Relaxed structures from a DFT study of an In dangling bond (backed by two P and one O) near the interface of Al2O3 on In-terminated InP(001)

They can include metastable forms and reference structures, such as a clean host or a free molecule. Learned potentials proposed many of the starting structures, and made any amorphous part.

A reaction's end (Al58H3In56O99P48, net moment 1 μB), relaxed in r2SCAN:
264
Lattice="11.8136 0 0 0 11.8136 0 0.3338 0.4991 31.6408" pbc="T T T"
O 7.879 10.823 0.092
In 9.016 3.094 0.238
In 11.427 6.296 0.187
In 0.214 11.723 0.223
In 6.051 0.037 0.447
In 2.422 3.299 0.358
H 3.412 0.773 0.574
In 8.736 9.115 0.917
In 2.942 9.061 1.006
P 4.372 4.641 1.39
P 7.412 1.757 1.718
P 10.254 4.674 1.796
P 1.317 7.404 1.827
P 7.123 7.445 1.829
P 1.341 1.559 1.867
P 10.471 10.612 1.956
P 4.554 10.582 2.103
In 5.795 3.236 3.064
In 2.957 5.943 3.157
In 8.867 0.272 3.258
In 11.723 3.165 3.278
In 8.716 6.092 3.271
In 2.917 0.242 3.429
In 11.815 9.013 3.366
In 5.926 8.959 3.484
P 4.466 1.759 4.732
P 1.463 4.585 4.737
P 7.264 4.588 4.722
P 10.286 1.716 4.803
P 4.316 7.478 4.764
P 10.274 7.532 4.755
P 1.475 10.502 4.83
P 7.431 10.566 4.777
In 5.916 0.228 6.21
In 11.785 0.211 6.236
In 2.952 3.159 6.237
In 8.779 3.177 6.233
In 5.861 6.08 6.235
In 11.798 6.085 6.205
In 8.873 9.065 6.244
In 2.943 9.015 6.276
P 1.476 1.676 7.703
P 7.362 1.682 7.739
P 4.409 4.622 7.738
P 10.307 4.63 7.694
P 1.441 7.561 7.724
P 7.36 7.585 7.684
P 4.438 10.542 7.687
P 10.335 10.539 7.725
In 2.958 0.2 9.171
In 8.864 0.209 9.189
In 5.903 3.171 9.206
In 11.803 3.159 9.163
In 2.944 6.11 9.187
In 8.86 6.134 9.162
In 5.91 9.073 9.171
In 11.807 9.064 9.191
P 4.448 7.574 10.65
P 4.425 1.686 10.658
P 10.356 1.677 10.663
P 1.45 4.654 10.651
P 7.399 4.664 10.653
P 10.343 7.582 10.668
P 7.392 10.537 10.657
P 1.465 10.555 10.653
In 5.951 0.246 12.115
In 2.946 3.19 12.097
In 8.903 3.203 12.103
In 2.937 9.044 12.073
In 8.872 9.063 12.127
In 11.823 0.208 12.168
In 5.95 6.138 12.154
In 11.82 6.121 12.167
P 4.437 10.524 13.483
P 1.468 1.763 13.598
P 7.436 1.752 13.572
P 4.448 4.637 13.583
P 1.487 7.623 13.631
P 10.316 10.535 13.629
P 10.369 4.625 13.652
P 7.467 7.571 13.655
In 3.013 0.241 14.906
In 2.983 6.112 15.047
In 5.976 9.168 14.971
In 8.902 0.299 15.073
In 5.922 3.171 15.068
In 11.749 9.023 15.123
In 11.825 3.181 15.188
In 8.928 6.065 15.18
P 4.625 1.461 16.444
P 4.599 7.578 16.434
P 1.393 10.736 16.369
P 7.271 10.764 16.47
P 7.404 4.566 16.643
P 1.553 4.694 16.593
P 10.396 1.637 16.674
P 10.476 7.441 16.743
In 2.969 9.124 17.43
In 8.823 9.13 17.542
In 3.048 2.939 17.646
In 6.319 6.448 17.955
In 0.334 0.427 18.192
In 8.835 2.997 18.167
O 1.493 7.95 18.347
In 6.043 0.354 18.449
In 0.457 6.173 18.442
O 7.292 8.123 18.598
O 1.51 2.031 18.776
O 7.773 1.404 19.144
O 4.442 3.316 19.144
H 9.607 4.083 19.273
O 2.664 10.157 19.29
O 8.617 10.254 19.362
O 4.306 0.685 19.749
O 3.383 5.997 19.651
Al 1.302 9.001 19.729
O 5.62 10.252 19.802
O 0.7 4.612 19.896
Al 7.128 9.311 19.913
Al 4.596 4.823 19.981
O 6.074 5.823 19.959
O 11.406 9.354 19.969
O 11.54 11.797 20.124
Al 1.108 2.93 20.224
Al 10.093 10.68 20.324
Al 3.962 10.847 20.305
O 11.727 6.965 20.621
Al 4.359 2.233 20.733
Al 7.942 1.424 20.953
O 11.39 2.484 20.979
O 6.231 2.181 21.121
Al 3.078 6.814 21.123
O 2.256 8.331 21.08
O 2.581 2.942 21.215
O 9.509 0.469 21.339
Al 0.44 5.511 21.381
O 7.151 8.249 21.378
Al 6.192 6.727 21.521
Al 10.956 8.36 21.486
O 4.739 4.024 21.574
O 9.566 9.576 21.614
O 8.512 3.074 21.686
Al 11.355 0.829 21.811
O 3.176 10.648 21.971
Al 10.242 3.278 22.109
Al 6.676 3.685 22.11
O 2.104 5.658 22.121
O 4.529 6.922 22.124
O 7.276 11.96 22.14
O 4.247 1.179 22.336
O 10.92 4.9 22.384
O 1.235 0.912 22.545
O 6.904 5.451 22.537
Al 3.058 4.084 22.574
O 9.854 7.406 22.616
Al 2.151 9.261 22.603
Al 8.461 8.591 22.673
O 0.332 9.086 22.665
Al 5.923 1.082 22.801
Al 8.925 11.535 23.01
Al 2.839 12.119 22.998
O 10.821 11.497 23.235
O 10.963 2.293 23.407
O 6.463 2.692 23.565
Al 10.249 6.044 23.627
O 1.606 3.736 23.757
O 2.877 8.118 23.773
Al 1.035 2.05 23.945
O 4.136 4.758 23.859
O 8.525 10.001 23.86
Al 3.818 6.58 23.952
O 7.599 7.723 24.012
Al 11.766 10.25 23.973
O 8.772 1.141 24.151
Al 7.228 6.032 24.223
O 1.791 10.365 24.213
O 8.93 5.202 24.398
O 2.784 1.234 24.543
O 6.082 0.457 24.587
O 11.726 6.379 24.572
Al 7.267 1.76 24.807
O 5.308 6.856 24.849
Al 1.183 5.118 24.862
Al 10.28 1.632 25.051
Al 2.409 9.007 25.234
Al 8.165 8.969 25.286
O 12.064 1.434 25.396
Al 5.049 4.573 25.356
O 6.791 4.769 25.387
O 2.62 5.976 25.382
O 11.004 9.585 25.411
O 6.349 9.586 25.574
O 9.458 7.601 25.718
Al 8.529 4.131 25.834
Al 11.381 7.79 25.849
O 10.216 3.316 25.915
Al 3.692 1.417 26.048
Al 5.409 8.177 26.049
Al 6.043 11.251 26.047
O 4.648 2.967 26.109
O 7.804 2.517 26.254
O 3.74 8.798 26.346
O 9.747 0.46 26.445
O 1.05 4.31 26.447
O 1.259 8.347 26.366
O 4.545 11.837 26.782
O 8.593 9.73 26.891
Al 10.273 10.523 26.892
Al 0.746 1.007 26.994
O 4.566 5.351 26.986
Al 2.652 5.153 27.12
Al 11.4 3.633 27.211
O 11.127 6.583 27.181
Al 9.362 6.659 27.203
O 6.611 7.468 27.204
O 12.07 11.204 27.24
O 2.391 1.489 27.306
O 8.743 5.032 27.368
O 6.92 12.114 27.366
Al 8.453 1.229 27.519
Al 2.612 8.131 27.74
Al 4.897 3.67 27.843
O 11.585 2.053 28.053
O 1.944 6.466 28.107
Al 5.637 6.326 28.241
Al 7.665 8.846 28.24
O 3.149 3.867 28.313
O 10.81 9.475 28.447
O 4.187 7.562 28.491
Al 5.398 12.206 28.52
O 6.302 4.587 28.56
Al 12.099 6.19 28.562
O 8.869 7.473 28.627
O 6.098 9.681 28.613
O 4.89 2.123 28.654
O 8.875 2.612 28.662
Al 8.058 4.177 28.811
O 11.653 4.487 28.791
O 2 9.592 28.846
Al 0.392 10.443 28.796
Al 3.052 2.085 28.878
O 9.197 12.053 28.981
Al 10.505 1.382 29.356
O 3.688 12.031 29.425
Al 5.184 8.548 29.568
Al 10.008 8.405 29.678
O 11.504 7.187 29.807
O 8.456 9.513 29.768
O 6.143 7.072 29.887
O 11.763 11.836 29.88
Al 3.006 10.536 29.989
Al 8.026 11.184 29.98
O 6.452 12.041 29.992
O 1.934 2.488 30.226
Al 0.491 3.553 30.169
O 8.364 4.745 30.453
H 4.119 1.01 30.724
O 10.904 2.516 30.741
O 4.164 9.393 30.696
O 1.07 4.84 31.237
O 4.363 1.589 31.532
In 6.929 6.069 31.544
O 10.272 8.389 31.454
O 2.101 10.873 31.457

A reaction's end (Al58H3In56O99P48, net moment 1 μB), relaxed in r2SCAN:
264
Lattice="11.8136 0 0 0 11.8136 0 0.3338 0.4991 31.6408" pbc="T T T"
In 11.469 6.245 0.125
O 7.831 10.933 0.107
In 0.429 0.069 0.155
In 8.977 3.047 0.204
In 5.886 0.244 0.334
In 8.9 9.319 0.863
H 4.127 4.103 1.027
In 2.962 9.102 1.005
P 7.469 1.716 1.748
P 10.275 4.663 1.734
P 1.547 1.71 1.804
P 4.962 4.981 1.804
P 1.389 7.376 1.791
P 7.396 7.552 1.808
P 10.654 10.745 1.912
P 4.594 10.643 2.022
In 9.007 0.31 3.248
In 11.84 3.2 3.176
In 3.075 6.104 3.25
In 3.022 0.328 3.349
In 6.126 3.24 3.273
In 8.892 6.124 3.3
In 0.112 9.068 3.314
In 5.99 9.029 3.378
P 4.582 1.784 4.738
P 1.579 4.61 4.687
P 7.539 10.572 4.715
P 10.423 1.779 4.779
P 4.463 7.595 4.804
P 10.418 7.594 4.751
P 1.594 10.566 4.782
P 7.494 4.68 4.855
In 0.081 0.246 6.202
In 6.031 0.236 6.184
In 3.053 3.187 6.22
In 0.127 6.124 6.185
In 8.969 9.098 6.227
In 8.976 3.206 6.297
In 5.975 6.143 6.271
In 3.042 9.118 6.28
P 1.572 1.709 7.692
P 7.475 1.704 7.717
P 4.498 4.661 7.723
P 10.47 4.689 7.724
P 1.557 7.614 7.707
P 7.471 7.641 7.706
P 4.549 10.598 7.704
P 10.43 10.582 7.699
In 3.045 0.242 9.173
In 8.954 0.229 9.184
In 0.107 3.182 9.184
In 5.991 3.188 9.178
In 3.031 6.143 9.183
In 8.963 6.165 9.166
In 5.998 9.109 9.187
In 11.886 9.094 9.171
P 7.477 4.687 10.632
P 4.526 7.603 10.649
P 1.539 10.585 10.639
P 4.508 1.726 10.656
P 10.436 1.705 10.658
P 1.546 4.691 10.662
P 10.428 7.621 10.67
P 7.476 10.573 10.665
In 6.013 0.268 12.115
In 3.021 3.212 12.107
In 8.962 3.218 12.095
In 6.017 6.147 12.144
In 2.992 9.061 12.066
In 8.936 9.081 12.133
In 11.885 0.223 12.164
In 11.886 6.141 12.167
P 4.488 10.543 13.473
P 1.522 1.783 13.594
P 7.487 1.776 13.572
P 10.417 4.647 13.642
P 4.51 4.663 13.59
P 1.539 7.645 13.633
P 10.371 10.556 13.629
P 7.516 7.587 13.651
In 3.05 0.242 14.9
In 3.02 6.12 15.049
In 6.004 9.168 14.968
In 8.932 0.301 15.071
In 5.963 3.179 15.074
In 11.783 9.028 15.127
In 11.854 3.187 15.179
In 8.967 6.075 15.178
P 4.644 1.475 16.441
P 4.619 7.589 16.442
P 1.429 10.741 16.365
P 7.29 10.77 16.462
P 7.442 4.574 16.643
P 1.571 4.704 16.585
P 10.415 1.647 16.665
P 10.499 7.451 16.745
In 2.976 9.116 17.453
In 8.821 9.12 17.542
In 3.033 2.925 17.637
In 6.326 6.429 17.957
In 0.329 0.41 18.181
In 8.845 2.985 18.172
In 6.027 0.345 18.443
O 1.48 7.955 18.352
In 0.474 6.161 18.452
O 7.291 8.11 18.593
O 1.49 2.024 18.768
O 7.759 1.398 19.13
O 4.409 3.314 19.139
H 9.6 4.064 19.293
O 2.634 10.154 19.303
O 8.585 10.246 19.355
O 4.279 0.674 19.735
O 3.317 5.982 19.659
Al 1.272 9 19.738
O 5.589 10.238 19.791
O 0.656 4.591 19.899
Al 7.101 9.297 19.907
Al 4.545 4.821 19.982
O 6.02 5.824 19.956
O 11.372 9.335 19.974
O 11.505 11.779 20.102
Al 1.071 2.91 20.22
Al 10.059 10.658 20.317
Al 3.936 10.84 20.311
O 11.686 6.942 20.621
Al 4.33 2.226 20.719
Al 7.912 1.41 20.939
O 11.353 2.463 20.979
O 6.198 2.167 21.1
Al 3.023 6.8 21.135
O 2.214 8.324 21.093
O 2.542 2.92 21.211
O 9.476 0.447 21.325
Al 0.385 5.487 21.386
O 7.101 8.232 21.37
Al 6.141 6.713 21.528
Al 10.911 8.333 21.487
O 4.696 4.008 21.569
O 9.517 9.55 21.605
O 8.472 3.054 21.678
Al 11.311 0.8 21.794
O 3.133 10.636 21.98
Al 10.198 3.252 22.106
Al 6.632 3.666 22.102
O 2.05 5.639 22.127
O 4.477 6.899 22.131
O 7.241 11.935 22.106
O 4.216 1.165 22.311
O 10.858 4.879 22.385
O 1.18 0.892 22.527
O 6.855 5.429 22.535
Al 3.003 4.059 22.574
O 9.8 7.379 22.616
Al 2.103 9.246 22.623
Al 8.408 8.562 22.666
O 0.282 9.053 22.668
Al 5.891 1.057 22.776
Al 8.884 11.5 22.992
Al 2.798 12.13 22.962
O 10.778 11.461 23.216
O 10.902 2.276 23.414
O 6.423 2.663 23.548
Al 10.174 6.011 23.631
O 1.536 3.712 23.742
O 2.821 8.089 23.786
O 8.467 9.972 23.849
Al 0.964 2.025 23.934
O 4.076 4.726 23.86
Al 3.748 6.545 23.96
O 7.533 7.692 23.999
Al 11.706 10.213 23.975
O 8.726 1.098 24.136
Al 7.157 6.003 24.231
O 1.721 10.318 24.238
O 8.858 5.18 24.428
O 6.051 0.418 24.544
O 2.72 1.228 24.505
O 11.647 6.347 24.581
Al 7.225 1.726 24.786
Al 1.109 5.087 24.855
O 5.24 6.816 24.858
Al 10.2 1.613 25.064
Al 8.096 8.942 25.275
Al 2.334 8.957 25.256
O 11.989 1.413 25.39
Al 4.967 4.552 25.373
O 6.707 4.75 25.403
O 2.545 5.934 25.382
O 10.924 9.553 25.407
O 6.282 9.544 25.554
O 9.364 7.581 25.739
O 10.123 3.294 25.942
Al 8.431 4.118 25.881
Al 11.292 7.756 25.86
Al 3.632 1.383 26.01
Al 6.004 11.223 26.008
O 4.563 2.942 26.113
Al 5.34 8.143 26.05
O 7.734 2.49 26.23
O 0.978 4.251 26.432
O 1.175 8.299 26.383
O 3.663 8.722 26.374
O 9.669 0.458 26.471
O 4.492 11.799 26.702
O 8.512 9.719 26.88
Al 10.192 10.511 26.88
Al 0.682 0.952 26.969
O 4.45 5.303 27.005
Al 2.56 5.069 27.131
O 2.323 1.435 27.249
Al 11.336 3.563 27.196
O 11.026 6.54 27.181
Al 9.26 6.644 27.228
O 6.501 7.436 27.238
O 12.01 11.154 27.232
O 6.863 12.074 27.343
O 8.593 5.038 27.422
Al 8.35 1.266 27.567
Al 2.531 8.054 27.757
Al 4.78 3.623 27.864
O 11.506 1.98 28.05
O 1.855 6.39 28.106
Al 7.586 8.87 28.241
O 3.039 3.764 28.346
Al 5.507 6.307 28.272
O 10.731 9.447 28.421
Al 12.004 6.12 28.55
Al 5.325 12.1 28.484
O 4.837 2.051 28.635
O 6.121 4.602 28.647
O 4.094 7.503 28.555
O 8.776 7.482 28.649
O 5.989 9.679 28.557
O 8.506 2.65 28.737
O 11.532 4.422 28.754
Al 0.356 10.351 28.769
Al 2.996 1.878 28.863
Al 7.864 4.242 28.899
O 1.936 9.493 28.864
O 9.16 12.089 29.005
O 3.589 11.921 29.262
Al 10.599 1.187 29.404
Al 5.115 8.551 29.55
Al 9.947 8.407 29.672
O 11.399 7.132 29.777
O 8.379 9.545 29.768
O 6.094 7.106 29.924
O 11.782 11.717 29.898
Al 2.961 10.493 29.968
Al 7.979 11.226 30.014
O 6.381 11.993 29.952
O 1.764 2.268 30.148
Al 0.407 3.486 30.11
H 5.045 2.346 30.448
O 8.171 4.846 30.59
O 10.839 2.442 30.708
O 4.134 9.383 30.695
O 1.002 4.777 31.122
O 4.824 2.309 31.399
O 10.311 8.458 31.421
O 2.091 10.838 31.447
In 2.93 3.65 31.566
In 7.005 6.355 31.596

A reaction's end (Al58H3In56O99P48, net moment 1 μB), relaxed in r2SCAN:
264
Lattice="11.8136 0 0 0 11.8136 0 0.3338 0.4991 31.6408" pbc="T T T"
In 0.404 0.109 0.059
O 7.895 10.878 0.089
In 9.053 3.093 0.226
In 11.438 6.366 0.199
In 6.054 0.104 0.412
In 2.54 3.416 0.495
In 2.932 9.118 0.998
In 8.862 9.246 0.957
P 4.46 4.804 1.48
P 7.443 1.795 1.731
P 10.284 4.71 1.766
P 1.331 7.455 1.846
P 7.221 7.565 1.822
P 1.416 1.647 1.873
P 10.606 10.784 1.887
P 4.541 10.685 2.027
In 5.862 3.314 3.098
In 8.944 0.326 3.245
In 2.987 6.052 3.219
In 11.77 3.231 3.269
In 8.774 6.165 3.263
In 11.84 9.131 3.34
In 2.969 0.336 3.405
In 5.956 9.079 3.422
P 4.513 1.829 4.738
P 7.329 4.67 4.731
P 10.324 7.617 4.737
P 10.332 1.789 4.801
P 1.493 4.651 4.75
P 4.375 7.598 4.759
P 1.529 10.583 4.815
P 7.471 10.641 4.756
In 5.96 0.292 6.206
In 11.828 0.273 6.227
In 2.986 3.217 6.24
In 8.828 3.242 6.24
In 5.901 6.161 6.223
In 11.831 6.163 6.204
In 8.898 9.125 6.228
In 2.978 9.101 6.279
P 1.51 1.733 7.706
P 7.403 1.744 7.737
P 4.448 4.691 7.723
P 10.348 4.698 7.697
P 1.481 7.628 7.72
P 7.397 7.649 7.685
P 4.479 10.611 7.691
P 10.367 10.597 7.708
In 2.986 0.253 9.175
In 8.895 0.257 9.183
In 5.929 3.227 9.197
In 11.832 3.212 9.164
In 2.972 6.162 9.182
In 8.886 6.187 9.164
In 5.937 9.126 9.173
In 11.829 9.118 9.184
P 1.481 4.702 10.649
P 4.475 7.62 10.648
P 4.454 1.739 10.656
P 10.383 1.724 10.659
P 7.424 4.711 10.652
P 10.37 7.631 10.667
P 1.49 10.601 10.651
P 7.423 10.585 10.656
In 5.97 0.284 12.111
In 2.964 3.228 12.099
In 8.919 3.237 12.101
In 2.951 9.079 12.07
In 8.889 9.1 12.129
In 11.839 0.245 12.167
In 5.966 6.173 12.154
In 11.839 6.158 12.164
P 4.454 10.555 13.477
P 1.485 1.794 13.599
P 7.453 1.783 13.573
P 4.466 4.67 13.586
P 10.385 4.657 13.648
P 1.504 7.653 13.632
P 10.333 10.567 13.63
P 7.484 7.602 13.656
In 3.022 0.259 14.904
In 5.978 9.186 14.97
In 8.907 0.318 15.076
In 5.931 3.192 15.068
In 2.989 6.132 15.05
In 11.755 9.041 15.124
In 11.83 3.202 15.186
In 8.938 6.086 15.181
P 4.634 1.476 16.441
P 4.605 7.593 16.438
P 1.407 10.746 16.369
P 7.278 10.774 16.471
P 7.416 4.577 16.643
P 1.559 4.706 16.595
P 10.4 1.655 16.672
P 10.487 7.454 16.745
In 2.965 9.124 17.442
In 8.816 9.125 17.541
In 3.039 2.936 17.642
In 6.312 6.439 17.959
In 0.324 0.421 18.184
In 8.832 2.997 18.175
In 6.037 0.346 18.446
O 1.49 7.946 18.355
In 0.464 6.163 18.458
O 7.292 8.11 18.599
O 1.506 2.018 18.771
O 7.773 1.394 19.139
O 4.429 3.301 19.146
H 9.592 4.081 19.292
O 2.656 10.144 19.305
O 8.607 10.236 19.366
O 4.3 0.663 19.743
O 3.358 5.975 19.664
Al 1.298 8.989 19.743
O 5.611 10.23 19.809
O 0.689 4.586 19.902
Al 7.12 9.291 19.919
Al 4.578 4.806 19.988
O 6.053 5.81 19.962
O 11.399 9.327 19.985
O 11.527 11.771 20.111
Al 1.098 2.904 20.225
Al 10.085 10.648 20.325
Al 3.959 10.827 20.314
O 11.712 6.932 20.626
Al 4.35 2.213 20.727
Al 7.937 1.397 20.947
O 11.379 2.454 20.977
O 6.223 2.154 21.114
Al 3.06 6.787 21.141
O 2.244 8.308 21.094
O 2.568 2.911 21.219
O 9.502 0.438 21.337
Al 0.423 5.479 21.39
O 7.133 8.221 21.381
Al 6.173 6.701 21.531
Al 10.941 8.326 21.494
O 4.725 3.997 21.577
O 9.547 9.542 21.615
O 8.5 3.044 21.685
Al 11.34 0.795 21.805
O 3.165 10.617 21.984
Al 10.229 3.244 22.107
Al 6.662 3.655 22.11
O 2.087 5.626 22.134
O 4.512 6.886 22.142
O 7.268 11.926 22.122
O 4.241 1.151 22.322
O 10.9 4.867 22.388
O 1.217 0.878 22.533
O 6.885 5.418 22.54
Al 3.04 4.048 22.582
O 9.837 7.37 22.625
Al 2.136 9.229 22.624
Al 8.442 8.552 22.675
O 0.315 9.043 22.673
Al 5.917 1.049 22.786
Al 8.912 11.493 23.003
Al 2.829 12.104 22.977
O 10.807 11.453 23.23
O 10.945 2.259 23.405
O 6.449 2.656 23.561
Al 10.222 6.002 23.634
O 1.581 3.699 23.759
O 2.853 8.072 23.79
Al 1.01 2.012 23.938
O 4.116 4.707 23.875
O 8.5 9.962 23.861
Al 3.789 6.531 23.972
O 7.573 7.679 24.012
Al 11.741 10.204 23.981
O 8.76 1.103 24.139
Al 7.197 5.988 24.232
O 1.761 10.312 24.235
O 8.9 5.159 24.405
O 2.764 1.207 24.52
O 6.08 0.414 24.563
O 11.695 6.327 24.59
Al 7.257 1.721 24.795
Al 1.16 5.072 24.875
O 5.279 6.803 24.872
Al 10.258 1.595 25.051
Al 8.138 8.924 25.284
Al 2.373 8.953 25.253
O 12.041 1.384 25.384
Al 5.016 4.529 25.384
O 6.758 4.728 25.402
O 2.598 5.92 25.404
O 10.968 9.528 25.41
O 6.318 9.537 25.564
O 9.421 7.552 25.736
Al 8.502 4.092 25.845
O 10.192 3.281 25.925
Al 11.345 7.734 25.865
Al 3.662 1.364 26.029
Al 6.033 11.211 26.02
O 4.619 2.911 26.143
Al 5.373 8.137 26.058
O 7.782 2.472 26.248
O 9.718 0.416 26.438
O 1.222 8.282 26.38
O 3.703 8.739 26.368
O 1.029 4.248 26.454
O 4.532 11.794 26.738
O 8.554 9.691 26.887
Al 10.242 10.479 26.886
Al 0.716 0.947 26.98
O 4.516 5.28 27.026
Al 11.38 3.58 27.224
Al 2.609 5.067 27.158
O 11.087 6.523 27.202
Al 9.322 6.622 27.226
O 6.561 7.431 27.226
O 12.047 11.141 27.224
O 2.365 1.425 27.28
O 8.69 4.998 27.382
O 6.898 12.059 27.359
Al 8.425 1.19 27.52
Al 2.572 8.063 27.756
Al 4.841 3.603 27.872
O 11.545 1.992 28.029
O 1.906 6.396 28.129
Al 7.611 8.827 28.238
Al 5.593 6.282 28.267
O 3.101 3.754 28.365
O 10.77 9.433 28.44
O 4.146 7.5 28.521
Al 5.365 12.059 28.513
O 6.245 4.53 28.607
Al 12.06 6.13 28.586
O 8.823 7.45 28.641
O 6.018 9.677 28.577
O 4.899 2.052 28.724
O 8.817 2.577 28.673
Al 8.016 4.142 28.825
O 11.665 4.417 28.812
Al 0.365 10.388 28.79
Al 3.016 1.892 28.904
O 1.956 9.509 28.853
O 9.181 12.021 28.972
O 3.648 11.924 29.302
Al 10.507 1.325 29.359
Al 5.146 8.522 29.561
Al 9.961 8.396 29.681
O 11.432 7.12 29.822
O 8.393 9.494 29.763
O 6.137 7.071 29.887
O 11.738 11.787 29.852
Al 2.985 10.484 29.962
Al 8.021 11.174 29.994
O 6.428 11.992 29.99
O 1.849 2.244 30.223
H 5.091 2.343 30.222
Al 0.56 3.493 30.178
O 8.337 4.719 30.462
O 10.927 2.48 30.739
O 4.141 9.358 30.698
O 5.035 2.527 31.232
O 1.195 4.778 31.209
H 5.626 3.277 31.393
O 10.303 8.468 31.44
O 2.071 10.848 31.41
In 7.025 6.186 31.558
